Relaxed surfaces of Mg2MnO4 (P4122)

Miller indices refer to the conventional cell with roughly a = 5.9 Å, c = 8.3 Å. A slab's termination, or an adsorbate's site, needn't be the most stable one. Unless it was free, the lattice is the bulk crystal's, which may come from another functional.

A (110) slab with H added as an adsorbate (1 H, 16 Mg, 8 Mn and 32 O atoms, net moment 1 μB), relaxed in r2SCAN with the first 15 atoms held:
57
Lattice="8.2195 0 0 0 8.3416 0 0 0 22.6616" pbc="T T F"
O 6.247 0.968 6.786
O 3.859 7.376 6.788
O 8.1 2.838 6.887
O 2.005 5.507 6.885
O 1.86 0.86 7.006
Mg 6.162 3.122 7.027
Mg 3.943 5.224 7.028
O 0.028 7.485 7.007
Mg 4.026 1.062 7.09
Mn 8.122 1.053 7.105
O 4.118 3.123 7.141
O 5.987 5.223 7.141
Mn 1.983 7.293 7.105
Mg 6.077 7.283 7.09
Mg 0.943 4.173 7.843
O 8.153 0.963 8.897
O 1.946 7.373 8.896
O 3.974 1.326 9.042
Mn 4.024 3.164 9.045
O 5.933 3.26 9.035
O 4.173 5.084 9.045
Mn 6.082 5.186 9.047
Mg 1.944 1.092 9.088
O 6.149 7.019 9.062
Mg 8.165 7.248 9.136
O 2.113 3.177 9.169
O 7.999 5.164 9.179
Mg 7.107 2.103 10.067
Mg 3.026 6.281 10.117
Mg 4.049 1.04 11.007
O 3.891 3.149 11.009
O 6.22 5.152 11.004
O 2.021 1.301 11.063
Mn 1.985 3.147 11.112
O 0.066 3.241 11.128
O 1.828 5.068 11.138
Mn 8.129 5.169 11.114
O 8.057 7.008 11.145
Mg 5.989 7.228 11.074
O 6.078 0.968 11.283
O 4.039 7.421 11.257
Mg 5.058 4.179 12.319
Mg 1.774 0.928 12.947
O 1.882 3.045 13.03
O 8.213 5.166 13.037
Mn 6.197 1.035 13.054
Mg 8.061 3.142 13.137
Mg 2.037 5.203 13.15
Mg 8.093 7.179 13.143
O 4.114 0.978 13.229
O 6.011 7.518 13.248
O 6.12 2.821 13.317
Mn 3.979 7.221 13.272
O 7.987 0.956 13.353
O 3.97 5.42 13.372
O 2.025 7.328 13.474
H 3.974 1.74 13.807

A (110) slab with H added as an adsorbate (1 H, 16 Mg, 8 Mn and 32 O atoms, net moment 1 μB), relaxed in r2SCAN with the first 15 atoms held:
57
Lattice="8.2195 0 0 0 8.3416 0 0 0 22.6616" pbc="T T F"
O 6.247 0.968 6.786
O 3.859 7.376 6.788
O 8.1 2.838 6.887
O 2.005 5.507 6.885
O 1.86 0.86 7.006
Mg 6.162 3.122 7.027
Mg 3.943 5.224 7.028
O 0.028 7.485 7.007
Mg 4.026 1.062 7.09
Mn 8.122 1.053 7.105
O 4.118 3.123 7.141
O 5.987 5.223 7.141
Mn 1.983 7.293 7.105
Mg 6.077 7.283 7.09
Mg 0.943 4.173 7.843
O 8.162 0.967 8.894
O 1.954 7.377 8.9
Mn 4.023 3.158 9.048
O 5.93 3.268 9.034
O 4.173 5.083 9.041
Mn 6.081 5.188 9.047
Mg 1.943 1.09 9.121
O 3.962 1.32 9.056
O 6.137 7.024 9.057
Mg 8.164 7.258 9.11
O 2.109 3.169 9.173
O 7.999 5.175 9.165
Mg 7.087 2.086 10.074
Mg 3.007 6.246 10.087
Mg 4.103 1.088 11.049
O 3.888 3.168 11.009
O 6.234 5.18 11
O 2.028 1.307 11.121
Mn 1.979 3.149 11.113
O 0.062 3.256 11.117
O 1.83 5.074 11.116
Mn 8.138 5.184 11.092
O 8.095 7.031 11.107
Mg 6.062 7.297 11.055
O 6.094 0.964 11.239
O 4.047 7.372 11.285
Mg 5.089 4.152 12.327
O 1.86 3.114 13.033
O 0.024 5.223 13.019
Mg 2.064 1.056 13.094
Mg 8.049 3.223 13.116
Mg 2.075 5.196 13.121
Mg 8.164 7.215 13.066
Mn 4.004 7.257 13.077
O 4.029 0.819 13.237
Mn 5.98 1.055 13.179
O 5.97 7.487 13.199
O 6.161 2.868 13.347
O 4.007 5.472 13.286
O 2.126 7.314 13.38
O 8.196 0.898 13.718
H 8.168 0.901 14.681

A (110) slab with H added as an adsorbate (1 H, 16 Mg, 8 Mn and 32 O atoms, net moment 1 μB), relaxed in r2SCAN with the first 15 atoms held:
57
Lattice="8.2195 0 0 0 8.3416 0 0 0 22.6616" pbc="T T F"
O 6.247 0.968 6.786
O 3.859 7.376 6.788
O 8.1 2.838 6.887
O 2.005 5.507 6.885
O 1.86 0.86 7.006
Mg 6.162 3.122 7.027
Mg 3.943 5.224 7.028
O 0.028 7.485 7.007
Mg 4.026 1.062 7.09
Mn 8.122 1.053 7.105
O 4.118 3.123 7.141
O 5.987 5.223 7.141
Mn 1.983 7.293 7.105
Mg 6.077 7.283 7.09
Mg 0.943 4.173 7.843
O 8.153 0.968 8.9
O 1.943 7.384 8.894
Mn 4.022 3.155 9.043
O 5.936 3.26 9.042
O 4.178 5.076 9.037
Mn 6.086 5.189 9.041
Mg 1.94 1.095 9.117
O 3.966 1.319 9.055
O 6.149 7.023 9.054
Mg 8.163 7.255 9.12
O 2.109 3.176 9.173
O 8.004 5.176 9.173
Mg 7.116 2.104 10.085
Mg 3.028 6.28 10.075
Mg 4.042 1.017 11.046
O 3.884 3.153 10.994
O 6.229 5.173 10.999
O 2.016 1.326 11.118
Mn 1.979 3.168 11.12
O 0.067 3.277 11.128
O 1.846 5.102 11.136
Mn 8.136 5.203 11.115
O 8.064 7.041 11.121
Mg 6.009 7.254 11.064
O 4.061 7.352 11.244
O 6.068 0.993 11.302
Mg 5.087 4.111 12.218
O 1.886 3.152 13.033
O 8.214 5.24 13.028
Mg 1.945 1.064 13.084
Mn 6.119 1.09 13.089
Mg 8.065 3.153 13.136
Mg 2.012 5.276 13.122
Mg 8.141 7.312 13.097
O 4.14 0.919 13.214
O 6.122 2.888 13.317
Mn 4.048 7.402 13.255
O 6.02 7.54 13.255
O 7.986 1.024 13.389
O 4.041 5.363 13.471
O 2.1 7.366 13.475
H 4.365 5.116 14.345

A (110) slab (16 Mg, 8 Mn and 32 O atoms), relaxed in r2SCAN with the first 15 atoms held:
56
Lattice="8.2195 0 0 0 8.3416 0 0 0 22.6616" pbc="T T F"
O 6.247 0.968 6.786
O 3.859 7.376 6.788
O 8.1 2.838 6.887
O 2.005 5.507 6.885
O 1.86 0.86 7.006
Mg 6.162 3.122 7.027
Mg 3.943 5.224 7.028
O 0.028 7.485 7.007
Mg 4.026 1.062 7.09
Mn 8.122 1.053 7.105
O 4.118 3.123 7.141
O 5.987 5.223 7.141
Mn 1.983 7.293 7.105
Mg 6.077 7.283 7.09
Mg 0.943 4.173 7.843
O 8.153 0.965 8.898
O 1.953 7.381 8.899
Mn 4.02 3.162 9.046
O 5.933 3.262 9.038
O 4.173 5.084 9.038
Mn 6.085 5.184 9.046
Mg 1.94 1.098 9.113
O 3.968 1.32 9.057
O 6.138 7.025 9.057
Mg 8.165 7.248 9.114
O 2.11 3.177 9.165
O 7.996 5.169 9.166
Mg 7.108 2.105 10.081
Mg 2.998 6.241 10.081
Mg 4.055 1.097 11.048
O 3.885 3.176 10.997
O 6.22 5.169 10.997
Mg 6.051 7.248 11.049
O 2.027 1.32 11.105
Mn 1.976 3.162 11.117
O 0.063 3.261 11.125
O 1.823 5.084 11.124
Mn 8.13 5.183 11.117
O 8.079 7.025 11.106
O 6.062 0.966 11.264
O 4.044 7.379 11.264
Mg 5.052 4.173 12.317
O 1.878 3.124 13.022
O 0.009 5.22 13.023
Mg 1.965 1.06 13.071
Mn 6.092 1.055 13.058
Mg 8.053 3.119 13.133
Mg 2.053 5.228 13.134
Mn 4.014 7.291 13.058
Mg 8.138 7.285 13.074
O 4.137 0.858 13.157
O 5.968 7.487 13.158
O 6.114 2.841 13.277
O 3.991 5.505 13.279
O 7.969 0.973 13.374
O 2.137 7.372 13.375
